Relaxed structures from a DFT study of BH3 adsorbed on bare Co(0001)

They can include metastable forms and reference structures, such as a clean host or a free molecule. Learned potentials proposed many of the starting structures, and made any amorphous part.

A slab (BCo64H3, net moment 115.6 μB), relaxed in r2SCAN+rVV10 with the first 32 atoms held:
68
Lattice="9.8533 0 0 -4.9267 8.5332 0 0 0 23" pbc="T T F"
Co 0 1.422 5
Co 2.463 1.422 5
Co 4.927 1.422 5
Co 7.39 1.422 5
Co -1.232 3.555 5
Co 1.232 3.555 5
Co 3.695 3.555 5
Co 6.158 3.555 5
Co -2.463 5.689 5
Co 0 5.689 5
Co 2.463 5.689 5
Co 4.927 5.689 5
Co -3.695 7.822 5
Co -1.232 7.822 5
Co 1.232 7.822 5
Co 3.695 7.822 5
Co 1.232 0.711 7.001
Co 3.695 0.711 7.001
Co 6.158 0.711 7.001
Co 8.622 0.711 7.001
Co 0 2.844 7.001
Co 2.463 2.844 7.001
Co 4.927 2.844 7.001
Co 7.39 2.844 7.001
Co -1.232 4.978 7.001
Co 1.232 4.978 7.001
Co 3.695 4.978 7.001
Co 6.158 4.978 7.001
Co -2.463 7.111 7.001
Co 0 7.111 7.001
Co 2.463 7.111 7.001
Co 4.927 7.111 7.001
Co 7.351 1.445 9.05
Co -0.04 5.711 9.05
Co 2.423 5.712 9.049
Co 3.655 7.845 9.049
Co -0.03 1.448 9.102
Co 2.415 1.45 9.105
Co 4.886 1.445 9.052
Co -1.264 3.574 9.062
Co 1.194 3.568 9.102
Co 3.648 3.573 9.064
Co 6.119 3.58 9.052
Co -2.505 5.71 9.052
Co 4.888 5.711 9.052
Co -1.273 7.846 9.051
Co 1.191 7.845 9.057
Co -3.734 7.854 9.064
Co 3.692 0.712 10.978
Co 6.126 0.729 10.978
Co 8.559 0.712 10.976
Co 4.905 2.863 10.972
Co 7.344 2.863 10.97
Co -1.271 5.007 10.97
Co 1.199 5.03 10.976
Co 3.668 5.007 10.973
Co 6.124 4.997 10.982
Co -2.49 7.119 10.972
Co -0.032 7.13 10.978
Co 2.43 7.13 10.977
Co 4.887 7.119 10.973
Co 1.2 0.686 11.076
Co -0.071 2.885 11.071
Co 2.468 2.884 11.076
B 1.194 2.154 12.507
H 0.135 2.765 12.843
H 1.194 0.935 12.851
H 2.249 2.764 12.85

A slab (BCo64H3, net moment 115.6 μB), relaxed in r2SCAN+rVV10 with the first 32 atoms held:
68
Lattice="9.8533 0 0 -4.9267 8.5332 0 0 0 23" pbc="T T F"
Co 0 1.422 5
Co 2.463 1.422 5
Co 4.927 1.422 5
Co 7.39 1.422 5
Co -1.232 3.555 5
Co 1.232 3.555 5
Co 3.695 3.555 5
Co 6.158 3.555 5
Co -2.463 5.689 5
Co 0 5.689 5
Co 2.463 5.689 5
Co 4.927 5.689 5
Co -3.695 7.822 5
Co -1.232 7.822 5
Co 1.232 7.822 5
Co 3.695 7.822 5
Co 1.232 0.711 7.001
Co 3.695 0.711 7.001
Co 6.158 0.711 7.001
Co 8.622 0.711 7.001
Co 0 2.844 7.001
Co 2.463 2.844 7.001
Co 4.927 2.844 7.001
Co 7.39 2.844 7.001
Co -1.232 4.978 7.001
Co 1.232 4.978 7.001
Co 3.695 4.978 7.001
Co 6.158 4.978 7.001
Co -2.463 7.111 7.001
Co 0 7.111 7.001
Co 2.463 7.111 7.001
Co 4.927 7.111 7.001
Co 2.423 1.445 9.049
Co 3.655 3.578 9.049
Co 2.424 5.712 9.05
Co -0.039 1.444 9.05
Co 4.889 1.444 9.052
Co 7.349 1.444 9.052
Co -1.273 3.579 9.052
Co 1.191 3.579 9.057
Co 6.119 3.588 9.064
Co -2.512 5.717 9.106
Co -0.041 5.712 9.051
Co 4.896 5.715 9.103
Co -3.733 7.835 9.103
Co -1.279 7.84 9.064
Co 1.192 7.847 9.052
Co 3.663 7.84 9.062
Co 3.668 0.742 10.973
Co 6.124 0.732 10.982
Co 8.582 0.741 10.971
Co 1.199 0.765 10.976
Co -0.032 2.864 10.978
Co 2.43 2.864 10.977
Co 4.888 2.854 10.973
Co 7.362 2.854 10.972
Co -1.235 4.98 10.977
Co 1.199 4.996 10.978
Co 3.633 4.98 10.976
Co -0.021 7.13 10.972
Co 2.418 7.13 10.97
Co 6.126 4.953 11.079
Co -2.457 7.151 11.076
Co 4.856 7.152 11.073
B 6.122 6.422 12.508
H 6.121 5.201 12.849
H 5.064 7.033 12.847
H -2.676 7.031 12.852

A slab (BCo64H3, net moment 115.3 μB), relaxed in r2SCAN+rVV10 with the first 32 atoms held:
68
Lattice="9.8533 0 0 -4.9267 8.5332 0 0 0 23" pbc="T T F"
Co 0 1.422 5
Co 2.463 1.422 5
Co 4.927 1.422 5
Co 7.39 1.422 5
Co -1.232 3.555 5
Co 1.232 3.555 5
Co 3.695 3.555 5
Co 6.158 3.555 5
Co -2.463 5.689 5
Co 0 5.689 5
Co 2.463 5.689 5
Co 4.927 5.689 5
Co -3.695 7.822 5
Co -1.232 7.822 5
Co 1.232 7.822 5
Co 3.695 7.822 5
Co 1.232 0.711 7.001
Co 3.695 0.711 7.001
Co 6.158 0.711 7.001
Co 8.622 0.711 7.001
Co 0 2.844 7.001
Co 2.463 2.844 7.001
Co 4.927 2.844 7.001
Co 7.39 2.844 7.001
Co -1.232 4.978 7.001
Co 1.232 4.978 7.001
Co 3.695 4.978 7.001
Co 6.158 4.978 7.001
Co -2.463 7.111 7.001
Co 0 7.111 7.001
Co 2.463 7.111 7.001
Co 4.927 7.111 7.001
Co -0.037 5.71 9.05
Co 2.422 5.71 9.049
Co -0.022 1.44 9.094
Co 2.419 1.442 9.081
Co 4.885 1.439 9.059
Co 7.354 1.439 9.063
Co -1.264 3.569 9.078
Co 1.186 3.564 9.08
Co 3.658 3.573 9.057
Co 6.126 3.566 9.066
Co -2.5 5.701 9.055
Co 4.888 5.706 9.056
Co -3.731 7.845 9.058
Co -1.27 7.843 9.06
Co 1.194 7.844 9.055
Co 3.658 7.848 9.063
Co 3.684 0.738 11.002
Co 6.113 0.729 10.981
Co 8.569 0.731 11.018
Co 2.428 2.884 11.032
Co 4.889 2.874 10.979
Co 7.353 2.871 11.019
Co -1.255 5.001 10.979
Co 1.198 4.992 10.972
Co 3.658 4.996 10.975
Co 6.125 4.991 10.979
Co -2.485 7.111 10.971
Co -0.03 7.129 10.974
Co 2.435 7.131 10.973
Co 4.886 7.126 10.97
Co 1.225 0.676 11.06
Co -0.014 2.867 11.11
H 8.555 2.204 12.023
B 1.318 1.948 12.525
H 1.226 0.646 12.698
H 1.395 2.449 13.607

A slab (BCo64H3, net moment 103.3 μB), relaxed in rev-vdW-DF2 with the first 32 atoms held:
68
Lattice="9.8918 0 0 -4.9459 8.5665 0 0 0 23.0897" pbc="T T F"
Co 0 1.428 5.019
Co 2.473 1.428 5.019
Co 4.946 1.428 5.019
Co 7.419 1.428 5.019
Co -1.237 3.569 5.019
Co 1.237 3.569 5.019
Co 3.709 3.569 5.019
Co 6.182 3.569 5.019
Co -2.473 5.711 5.019
Co 0 5.711 5.019
Co 2.473 5.711 5.019
Co 4.946 5.711 5.019
Co -3.709 7.853 5.019
Co -1.237 7.853 5.019
Co 1.237 7.853 5.019
Co 3.709 7.853 5.019
Co 1.237 0.714 7.028
Co 3.709 0.714 7.028
Co 6.182 0.714 7.028
Co 8.656 0.714 7.028
Co 0 2.855 7.028
Co 2.473 2.855 7.028
Co 4.946 2.855 7.028
Co 7.419 2.855 7.028
Co -1.237 4.997 7.028
Co 1.237 4.997 7.028
Co 3.709 4.997 7.028
Co 6.182 4.997 7.028
Co -2.473 7.139 7.028
Co 0 7.139 7.028
Co 2.473 7.139 7.028
Co 4.946 7.139 7.028
Co 0.016 1.421 9.07
Co 2.481 1.423 9.098
Co 4.948 1.421 9.067
Co 7.428 1.423 9.066
Co -1.229 3.565 9.067
Co 1.25 3.559 9.07
Co 3.712 3.559 9.068
Co 6.192 3.565 9.065
Co -2.465 5.705 9.065
Co 0.009 5.705 9.066
Co 2.481 5.705 9.063
Co 4.954 5.706 9.063
Co 1.245 7.848 9.063
Co 3.718 7.848 9.063
Co -3.699 7.856 9.068
Co -1.229 7.854 9.067
Co 6.202 0.708 11.003
Co 8.647 0.708 11.004
Co -0.016 2.865 10.994
Co 4.974 2.864 10.992
Co 7.425 2.851 11.01
Co -1.229 4.995 11.01
Co 1.238 5.007 11.004
Co 3.72 5.006 11.001
Co 6.187 4.994 11.007
Co -2.467 7.111 10.992
Co 0.015 7.125 11.003
Co 2.48 7.135 11.006
Co 4.944 7.125 11.001
Co 1.193 0.681 11.071
Co 3.764 0.682 11.066
Co 2.48 2.909 11.071
B 2.476 1.426 12.467
H 1.414 0.808 12.82
H 3.542 0.81 12.815
H 2.48 2.654 12.82

A slab (BCo64H3, net moment 105.3 μB), relaxed in vdW-DF2 with the first 32 atoms held:
68
Lattice="10.2031 0 0 -5.1016 8.8362 0 0 0 23.8165" pbc="T T F"
Co 0 1.472 5.178
Co 2.55 1.472 5.178
Co 5.102 1.472 5.178
Co 7.652 1.472 5.178
Co -1.276 3.681 5.178
Co 1.276 3.681 5.178
Co 3.826 3.681 5.178
Co 6.377 3.681 5.178
Co -2.55 5.891 5.178
Co 0 5.891 5.178
Co 2.55 5.891 5.178
Co 5.102 5.891 5.178
Co -3.826 8.1 5.178
Co -1.276 8.1 5.178
Co 1.276 8.1 5.178
Co 3.826 8.1 5.178
Co 1.276 0.736 7.25
Co 3.826 0.736 7.25
Co 6.377 0.736 7.25
Co 8.928 0.736 7.25
Co 0 2.945 7.25
Co 2.55 2.945 7.25
Co 5.102 2.945 7.25
Co 7.652 2.945 7.25
Co -1.276 5.155 7.25
Co 1.276 5.155 7.25
Co 3.826 5.155 7.25
Co 6.377 5.155 7.25
Co -2.55 7.363 7.25
Co 0 7.363 7.25
Co 2.55 7.363 7.25
Co 5.102 7.363 7.25
Co 6.391 3.675 9.348
Co -2.538 5.881 9.348
Co 5.115 5.883 9.349
Co 0.023 1.461 9.362
Co 2.563 1.466 9.402
Co 5.104 1.46 9.359
Co 7.666 1.467 9.351
Co -1.264 3.675 9.35
Co 1.297 3.668 9.362
Co 3.828 3.667 9.36
Co 0.012 5.882 9.351
Co 2.563 5.883 9.351
Co -3.812 8.105 9.36
Co -1.263 8.104 9.359
Co 1.288 8.092 9.351
Co 3.839 8.093 9.35
Co 6.401 0.728 11.344
Co 8.922 0.728 11.345
Co -0.022 2.958 11.329
Co 5.141 2.957 11.326
Co 1.279 5.164 11.345
Co 3.84 5.163 11.342
Co -2.542 7.324 11.326
Co 0.019 7.347 11.344
Co 5.101 7.347 11.342
Co 1.239 0.705 11.433
Co 3.881 0.705 11.43
Co 7.661 2.938 11.352
Co 2.56 2.993 11.432
Co 6.385 5.15 11.35
Co -1.265 5.15 11.352
Co 2.561 7.358 11.352
B 2.558 1.469 12.928
H 1.523 0.867 13.265
H 3.596 0.869 13.259
H 2.561 2.665 13.264

A slab (BCo64H3, net moment 107.8 μB), relaxed in RPBE with the first 32 atoms held:
68
Lattice="10.0524 0 0 -5.0262 8.7056 0 0 0 23.4646" pbc="T T F"
Co 0 1.451 5.101
Co 2.513 1.451 5.101
Co 5.027 1.451 5.101
Co 7.539 1.451 5.101
Co -1.257 3.627 5.101
Co 1.257 3.627 5.101
Co 3.77 3.627 5.101
Co 6.282 3.627 5.101
Co -2.513 5.804 5.101
Co 0 5.804 5.101
Co 2.513 5.804 5.101
Co 5.026 5.804 5.101
Co -3.77 7.98 5.101
Co -1.257 7.98 5.101
Co 1.257 7.98 5.101
Co 3.77 7.98 5.101
Co 1.257 0.725 7.142
Co 3.77 0.725 7.142
Co 6.282 0.725 7.142
Co 8.796 0.725 7.142
Co 0 2.901 7.142
Co 2.513 2.901 7.142
Co 5.027 2.901 7.142
Co 7.539 2.901 7.142
Co -1.257 5.079 7.142
Co 1.257 5.079 7.142
Co 3.77 5.079 7.142
Co 6.282 5.079 7.142
Co -2.513 7.255 7.142
Co 0 7.255 7.142
Co 2.513 7.255 7.142
Co 5.027 7.255 7.142
Co 0.007 1.448 9.225
Co 5.021 1.448 9.224
Co 7.54 1.451 9.218
Co -1.256 3.627 9.219
Co 1.263 3.623 9.225
Co 3.763 3.621 9.224
Co 6.284 3.627 9.218
Co -2.513 5.803 9.218
Co 0 5.803 9.218
Co 2.513 5.803 9.218
Co 5.027 5.803 9.215
Co -3.768 7.988 9.225
Co -1.257 7.986 9.224
Co 1.257 7.98 9.218
Co 3.77 7.98 9.218
Co 2.513 1.451 9.264
Co 6.298 0.721 11.179
Co 8.783 0.721 11.179
Co -0.021 2.914 11.17
Co 5.048 2.913 11.169
Co 7.54 2.9 11.185
Co -1.254 5.078 11.185
Co 1.254 5.091 11.179
Co 3.775 5.091 11.177
Co 6.283 5.078 11.183
Co -2.512 7.23 11.169
Co 0.012 7.243 11.179
Co 5.018 7.243 11.177
Co 2.515 7.253 11.185
Co 1.212 0.7 11.255
Co 3.817 0.698 11.252
Co 2.513 2.953 11.255
B 2.515 1.45 12.684
H 1.459 0.837 13.044
H 3.573 0.839 13.041
H 2.518 2.67 13.045

The free adsorbate (BH3), relaxed in rev-vdW-DF2:
4
BH3
B 0 0 0
H -0.786 -0.512 -0.744
H 1.16 -0.287 -0.065
H -0.374 0.799 0.809

The free adsorbate (BH3), relaxed in vdW-DF2:
4
BH3
B 0 0 0
H -0.777 -0.506 -0.735
H 1.147 -0.284 -0.064
H -0.369 0.79 0.8

The free adsorbate (BH3), relaxed in RPBE:
4
BH3
B 0 0 0
H -0.788 -0.513 -0.746
H 1.164 -0.288 -0.066
H -0.375 0.802 0.812
